Relaxed structures: Cmcm Gd3NbO7(100) on F-43m CdS(110)

1 cell of Gd3NbO7(100) on 3 of CdS(110), with [001] along [1-1-2]; the film is strained by −3.7% and −4.4% in the plane and +5.6% along its normal. The learned potential PET-MAD placed the film on the substrate, for up to three pairs of terminations. DFT then relaxed up to 6 Å on each side of the interface, with the rest of the substrate held and the rest of the film rigid, and the same atoms of each slab alone.

The strained slab of Cmcm Gd3NbO7(100) alone (30 Gd, 10 Nb and 70 O atoms), relaxed in r2SCAN+rVV10:
110
Lattice="4.1451 5.862 0 -8.2902 5.862 0 0 0 33.6" pbc="T T F"
O -2.548 5.047 6.751
Gd -1.52 3.321 7.176
Gd -4.428 8.752 7.207
O -4.48 10.918 7.243
O -6.079 7.409 7.599
O 0.493 3.818 7.795
O -0.556 1.569 8.682
Gd -3.236 5.601 8.711
O -3.124 7.998 8.666
Nb 1.196 2.463 8.9
O -2.846 3.205 8.872
Nb 3.325 5.497 9.02
O -5.425 9.433 9.08
O -5.224 4.675 9.185
O -1.23 6.168 9.361
Gd -0.89 8.355 9.415
O 1.743 6.029 9.846
O 0.257 3.291 10.594
O -6.205 7.489 10.576
O -3.962 10.959 10.572
Gd -1.782 2.307 10.693
Gd -4.169 8.535 10.799
Gd -0.114 5.443 11.038
Gd -5.874 5.36 11.125
O -3.775 6.41 11.423
O 0.284 7.834 11.416
O -2.063 8.859 11.419
O -2.099 4.287 11.652
Gd 1.157 2.501 12.571
O -1.022 1.738 12.83
O 1.159 4.819 12.847
O -4.631 4.405 12.901
Nb -2.949 5.417 12.894
O -7.018 6.106 12.938
O -1.301 6.454 12.892
Nb -0.855 8.349 12.943
O -4.921 9.033 12.87
Gd 3.303 5.409 13.261
O -2.068 4.473 14.457
O -3.814 6.349 14.465
O 0.29 7.803 14.46
O -2.031 8.88 14.454
Gd -5.916 5.323 14.665
Gd 0.036 5.505 14.662
Gd -1.713 2.352 14.971
Gd -4.171 8.474 14.978
O 0.306 3.483 15.439
O 2.068 5.95 15.414
O -6.197 7.352 15.428
O -3.787 10.735 15.441
Gd -2.939 5.408 16.472
Gd -0.868 8.342 16.476
O -0.45 1.464 16.846
Nb 1.203 2.485 16.791
O -2.819 3.095 16.789
O -5.071 4.735 16.785
Nb 3.272 5.417 16.792
O -0.808 6.092 16.788
O -3.064 7.727 16.787
O -5.436 9.369 16.843
O 0.331 3.418 18.387
O 2.114 5.949 18.375
O -6.213 7.404 18.379
O -3.855 10.734 18.381
Gd -1.771 2.392 18.587
Gd -4.109 8.436 18.583
Gd -5.859 5.283 18.893
Gd -0.026 5.543 18.9
O -2.077 8.881 19.336
O -2.051 4.421 19.35
O -3.84 6.414 19.361
O 0.358 7.804 19.363
Gd 1.206 2.477 20.394
Gd 3.277 5.411 20.398
O -0.925 1.804 20.707
O 1.081 4.796 20.709
Nb -2.942 5.416 20.713
O -6.964 6.026 20.711
Nb -0.873 8.348 20.714
O -4.953 9.023 20.71
O -4.596 4.395 20.768
O -1.29 6.438 20.765
O -2.053 4.452 22.25
O -3.833 6.364 22.233
O -2.111 8.774 22.188
O 0.35 7.886 22.254
Gd 0.05 5.583 22.505
Gd -6.001 5.203 22.561
Gd -1.691 2.325 22.77
Gd -4.172 8.47 22.847
O -3.984 10.686 22.996
O 0.473 3.449 23.102
O 2.063 5.994 23.203
O -6.072 7.219 23.585
Gd -2.949 5.439 24.141
O -4.911 4.53 24.263
O -0.879 6.051 24.38
O -0.425 1.512 24.476
Nb 1.233 2.599 24.567
Gd -0.696 8.241 24.574
Nb 3.268 5.414 24.668
O -3.08 7.731 24.69
O -2.599 3.147 24.818
O -5.337 9.34 24.931
O -3.451 11.085 25.712
O 2.183 6.046 26.111
Gd -1.455 2.217 26.277
O 0.59 2.88 26.331
Gd -3.241 9.062 26.332
O -1.298 8.643 26.651

The interface (33 Cd, 30 Gd, 10 Nb, 70 O and 33 S atoms), relaxed in r2SCAN+rVV10:
176
Lattice="4.1451 5.862 0 -8.2902 5.862 0 0 0 56" pbc="T T F"
S -2.065 1.59 7.441
S -6.21 7.452 7.441
S -2.065 7.452 7.441
Cd 0.007 0.443 8.089
Cd -4.138 6.305 8.089
Cd 0.007 6.305 8.089
Cd -2.067 2.965 9.538
Cd 2.078 2.965 9.538
Cd -2.067 8.827 9.538
S -4.14 4.418 9.707
S 0.005 4.418 9.707
S -4.14 10.28 9.707
S -2.069 1.511 11.678
S -6.214 7.373 11.678
S -2.069 7.373 11.678
Cd 0.003 0.048 11.772
Cd -4.142 5.91 11.772
Cd 0.003 5.91 11.772
Cd -2.072 2.931 13.782
Cd 2.072 2.931 13.782
S -4.145 4.396 13.782
S 0 4.397 13.782
Cd -2.072 8.793 13.782
S -4.145 10.258 13.782
Cd 0 0 15.855
S -2.073 1.466 15.855
Cd -4.145 5.862 15.855
Cd 0 5.862 15.855
S -6.218 7.327 15.855
S -2.073 7.328 15.855
Cd -2.072 2.931 17.927
Cd 2.072 2.931 17.927
S -4.145 4.396 17.927
S 0 4.397 17.927
Cd -2.072 8.793 17.927
S -4.145 10.258 17.927
Cd 0 0 20
S -2.073 1.466 20
Cd -4.145 5.862 20
Cd 0 5.862 20
S -6.218 7.327 20
S -2.073 7.328 20
Cd -2.072 2.931 22.073
Cd 2.072 2.931 22.073
S -4.145 4.396 22.073
S 0 4.397 22.073
Cd -2.072 8.793 22.073
S -4.145 10.258 22.073
S -2.097 7.136 23.916
Cd 0.037 0.067 24.086
S 2.037 7.273 24.062
Cd -4.221 5.795 24.241
Cd -0.006 5.753 24.232
S -6.201 7.418 24.256
Cd -2.03 8.633 25.897
Cd -2.061 2.973 26.018
S -3.991 10.25 26.128
Cd 2.064 3.184 26.254
S -4.243 4.296 26.332
S -0.084 4.481 26.425
S -2.436 6.956 27.644
S 2.267 6.998 27.814
Cd -7.82 6.176 27.89
Cd -4.88 5.641 28.457
Cd -0.136 6.37 28.499
S -6.223 8.035 28.614
Gd -3.475 8.574 29.574
Gd -1.839 3.165 29.651
O -1.593 9.909 29.913
O -1.242 5.307 30.133
O 0.377 7.927 30.071
O -3.941 6.422 30.281
O -0.714 2.349 31.223
Nb -0.607 9.011 31.276
O -4.523 9.501 31.258
O -3.049 4.063 31.416
Nb -2.508 5.942 31.427
O -2.171 7.852 31.358
Gd 1.552 2.984 31.649
O 1.514 5.19 31.637
O -6.782 6.649 31.692
Gd 3.601 5.907 31.793
O -5.566 3.939 32.937
O -1.482 5.376 33.045
O 0.285 7.987 32.965
O -3.68 6.474 33.063
Gd -1.791 3.111 33.176
Gd -3.456 8.733 33.169
Gd 0.635 5.849 33.503
Gd -5.828 6.072 33.53
O -1.365 1.025 33.83
O 0.339 3.437 33.838
O -5.57 8.433 33.825
O -3.852 10.829 33.863
Gd -0.537 8.855 35.011
Gd -2.613 5.934 35.116
Nb 1.518 3.015 35.329
O -2.501 3.641 35.256
O 1.948 4.918 35.303
O -4.771 5.239 35.334
O -0.454 6.611 35.33
O -7.174 6.965 35.308
O -2.717 8.227 35.257
Nb 3.611 5.931 35.351
O -1.411 1.012 36.873
O 0.372 3.543 36.862
O -5.597 8.328 36.868
O -3.811 10.86 36.866
Gd 0.632 5.848 37.074
Gd -5.852 6.03 37.07
Gd -1.768 3.137 37.386
Gd -3.456 8.739 37.38
O -5.582 4.008 37.847
O -1.385 5.398 37.849
O -3.82 6.475 37.822
O 0.351 7.877 37.836
Gd 1.535 3.005 38.884
Gd 3.609 5.934 38.88
O -0.661 2.39 39.196
O 1.477 5.261 39.193
Nb -2.615 5.943 39.2
O -6.696 6.617 39.197
Nb -0.539 8.873 39.2
O -4.562 9.482 39.197
O -3.033 4.032 39.251
O -2.193 7.851 39.254
O -5.556 3.944 40.795
O -1.452 5.397 40.79
O -3.773 6.474 40.784
O 0.334 7.929 40.788
Gd -1.707 3.099 40.992
Gd -3.513 8.779 40.996
Gd 0.689 5.808 41.301
Gd -5.914 6.068 41.308
O 0.326 3.544 41.744
O -1.437 1.077 41.769
O -5.53 8.329 41.771
O -3.794 10.809 41.758
Gd -2.61 5.936 42.806
Gd -0.536 8.865 42.802
Nb 1.53 3.012 43.122
O -2.55 3.686 43.118
O -4.806 5.321 43.118
Nb 3.606 5.942 43.121
O -0.417 6.551 43.119
O -2.668 8.192 43.115
O 1.952 4.92 43.176
O -7.178 6.963 43.173
O 0.311 3.469 44.65
O -1.384 1.072 44.656
O -5.538 8.409 44.652
O -3.838 10.808 44.652
Gd 0.565 5.892 44.987
Gd -5.783 5.987 44.987
Gd -1.856 3.203 45.212
Gd -3.369 8.676 45.207
O -1.446 5.408 45.626
O -3.774 6.473 45.624
O 0.348 7.947 45.622
O -1.424 9.792 45.623
Gd 1.534 3.008 46.521
Gd 3.608 5.939 46.52
O 1.596 5.163 46.761
O -6.813 6.714 46.763
O -3.058 4.057 47.04
O -2.176 7.832 47.038
O -0.698 2.389 47.183
Nb -2.606 5.942 47.223
Nb -0.539 8.87 47.226
O -4.523 9.488 47.184
O -1.409 5.273 48.549
O 0.49 7.955 48.546
O -3.804 6.6 48.559
O -1.562 9.77 48.56
Gd -1.858 3.209 48.667
Gd -3.369 8.668 48.669

The strained slab of Cmcm Gd3NbO7(100) alone (30 Gd, 10 Nb and 70 O atoms), relaxed in r2SCAN+rVV10:
110
Lattice="4.1451 5.862 0 -8.2902 5.862 0 0 0 32" pbc="T T F"
Gd -1.871 3.2 6.445
Gd -3.395 8.664 6.444
O -1.382 5.302 6.742
O -3.862 6.559 6.738
O 0.448 7.914 6.734
O -1.572 9.822 6.727
O -0.707 2.376 7.968
Nb -2.619 5.936 7.995
Nb -0.561 8.875 7.986
O -4.556 9.494 7.966
O -3.069 4.049 8.163
O -2.192 7.827 8.163
O 1.533 5.194 8.413
O -6.791 6.683 8.41
Gd 1.513 3.007 8.591
Gd 3.589 5.936 8.589
O -1.503 5.413 9.714
O -3.752 6.46 9.717
O 0.309 7.98 9.711
O -1.426 9.759 9.706
Gd -1.81 3.158 9.934
Gd -3.451 8.716 9.932
Gd -5.843 6.016 10.249
Gd 0.586 5.862 10.252
O -1.369 1.053 10.59
O 0.322 3.443 10.591
O -5.582 8.432 10.589
O -3.89 10.823 10.589
Gd -2.632 5.938 11.777
Gd -0.556 8.866 11.758
O -2.517 3.658 11.998
O 1.93 4.915 12.046
O -7.187 6.96 12.045
O -2.742 8.219 11.996
Nb 1.514 3.007 12.104
O -4.782 5.254 12.075
Nb 3.588 5.939 12.099
O -0.482 6.615 12.077
O -1.429 1.012 13.622
O 0.354 3.543 13.611
O -5.615 8.328 13.617
O -3.828 10.86 13.615
Gd 0.614 5.848 13.823
Gd -5.869 6.03 13.819
Gd -1.786 3.137 14.135
Gd -3.474 8.739 14.129
O -5.6 4.008 14.596
O -1.402 5.398 14.598
O -3.837 6.475 14.571
O 0.334 7.877 14.585
Gd 1.517 3.005 15.633
Gd 3.591 5.933 15.629
O -0.679 2.39 15.945
O 1.459 5.26 15.942
Nb -2.633 5.943 15.949
O -6.713 6.617 15.946
Nb -0.557 8.873 15.949
O -4.58 9.482 15.946
O -3.051 4.032 16
O -2.211 7.851 16.003
O -5.574 3.943 17.544
O -1.47 5.397 17.539
O -3.791 6.474 17.533
O 0.317 7.929 17.537
Gd -1.724 3.099 17.741
Gd -3.531 8.779 17.745
Gd 0.672 5.808 18.05
Gd -5.931 6.068 18.057
O -1.455 1.077 18.518
O 0.308 3.544 18.493
O -5.547 8.329 18.52
O -3.812 10.808 18.507
Gd -2.628 5.936 19.555
Gd -0.554 8.864 19.551
Nb 1.512 3.011 19.871
O -2.568 3.686 19.867
O 1.934 4.92 19.925
O -4.824 5.321 19.866
Nb 3.588 5.942 19.87
O -0.434 6.551 19.868
O -7.196 6.963 19.922
O -2.686 8.191 19.864
O -1.402 1.071 21.405
O 0.293 3.469 21.399
O -5.555 8.409 21.401
O -3.855 10.808 21.401
Gd 0.547 5.891 21.736
Gd -5.8 5.986 21.736
Gd -1.874 3.203 21.961
Gd -3.387 8.676 21.956
O -1.463 5.408 22.375
O -3.792 6.473 22.373
O 0.331 7.946 22.371
O -1.441 9.792 22.372
Gd 1.516 3.007 23.27
Gd 3.59 5.939 23.269
O 1.578 5.162 23.51
O -6.83 6.713 23.512
O -3.075 4.057 23.789
O -2.194 7.832 23.787
O -0.716 2.388 23.932
O -4.541 9.487 23.933
Nb -2.624 5.942 23.972
Nb -0.557 8.869 23.975
O -1.427 5.273 25.298
O -3.822 6.6 25.308
O 0.473 7.955 25.295
O -1.579 9.77 25.309
Gd -1.876 3.209 25.416
Gd -3.387 8.668 25.418

The strained slab of Cmcm Gd3NbO7(100) alone (30 Gd, 10 Nb and 70 O atoms), relaxed in r2SCAN+rVV10:
110
Lattice="4.1451 5.862 0 -8.2902 5.862 0 0 0 33.6" pbc="T T F"
Gd 3.013 4.601 7.085
Gd -1.23 7.608 7.199
O -4.87 3.85 7.47
O -3.043 6.425 7.465
O -4.943 8.483 7.492
O -3.303 10.811 7.502
Nb -6.073 4.507 8.725
O -0.081 6.792 8.74
Nb -4.069 7.337 8.718
O 0.048 2.306 8.836
O 2.148 5.214 8.907
O -5.656 6.337 8.912
O -2.438 8.457 8.893
O -2.128 3.841 9.186
Gd -2.022 1.689 9.348
Gd -0.065 4.462 9.347
O -4.992 8.361 10.41
O -3.195 10.901 10.418
O -5.073 3.995 10.468
O -3.253 6.564 10.463
Gd -7.034 7.312 10.485
Gd -1.231 7.605 10.695
Gd 3.026 4.596 10.98
Gd -3 4.455 11.072
O -0.877 1.127 11.32
O 0.851 3.572 11.32
O -0.82 5.493 11.356
O 0.897 7.917 11.356
Gd -6.243 4.568 12.478
Gd -4.181 7.477 12.462
O -6.356 6.836 12.702
O -1.978 8.131 12.742
Nb -2.041 1.584 12.847
O -1.627 3.492 12.807
Nb 0.031 4.515 12.841
O -4.091 5.229 12.844
O 1.68 5.544 12.794
O -4.248 9.732 12.782
O -0.895 1.052 14.359
O 0.891 3.584 14.357
O -0.854 5.46 14.365
O 0.929 7.991 14.353
Gd -2.956 4.434 14.565
Gd 2.995 4.616 14.561
Gd -7.044 7.325 14.871
Gd -1.211 7.585 14.877
O -4.973 3.984 15.341
O -3.237 6.463 15.328
O -5.025 8.456 15.339
O -3.262 10.923 15.314
Gd -2.053 1.591 16.376
Gd 0.021 4.519 16.372
O 0.14 2.206 16.689
O -2.111 3.846 16.685
Nb -6.203 4.529 16.691
O 2.152 5.203 16.688
O -5.781 6.437 16.745
O -0.104 6.838 16.687
Nb -4.127 7.459 16.691
O -2.476 8.48 16.742
O -5.04 3.983 18.281
O -3.254 6.515 18.279
O -4.999 8.392 18.287
O -3.216 10.922 18.275
Gd -7.101 7.365 18.487
Gd -1.15 7.547 18.483
Gd -2.899 4.394 18.793
Gd 2.934 4.654 18.799
O 0.908 3.532 19.25
O 0.883 7.992 19.235
O -0.828 1.053 19.263
O -0.88 5.525 19.261
Gd -6.198 4.522 20.298
Gd -4.124 7.45 20.294
Nb -2.058 1.597 20.613
Nb 0.018 4.527 20.613
O -4.005 5.137 20.611
O -6.256 6.777 20.607
O -1.993 8.134 20.61
O -4.249 9.769 20.609
O -1.636 3.506 20.667
O 1.669 5.549 20.664
O -0.826 1.086 22.125
O 0.912 3.538 22.125
O 0.877 7.978 22.145
O -0.877 5.493 22.151
Gd -2.976 4.445 22.408
Gd 3.176 4.494 22.447
Gd -6.924 7.238 22.689
O -4.859 8.167 22.869
O -2.973 10.851 22.885
Gd -1.22 7.599 23.038
O -4.673 3.964 23.732
O -3.084 6.212 23.728
Gd -2.035 1.481 24.009
Gd 0.134 4.549 24.008
O 2.164 5.21 24.181
O -1.926 3.707 24.413
O -2.638 8.61 24.465
O 0.17 2.218 24.62
O -5.826 6.463 24.607
O 0.015 6.728 24.55
Nb -6.454 4.572 24.841
Nb -4.25 7.689 24.826
Gd -3.43 4.774 25.467
O -5.441 8.71 25.833
O -3.66 11.22 25.859
Gd -7.053 7.338 26.181
O -5.337 4.321 26.306
O -3.651 6.724 26.3
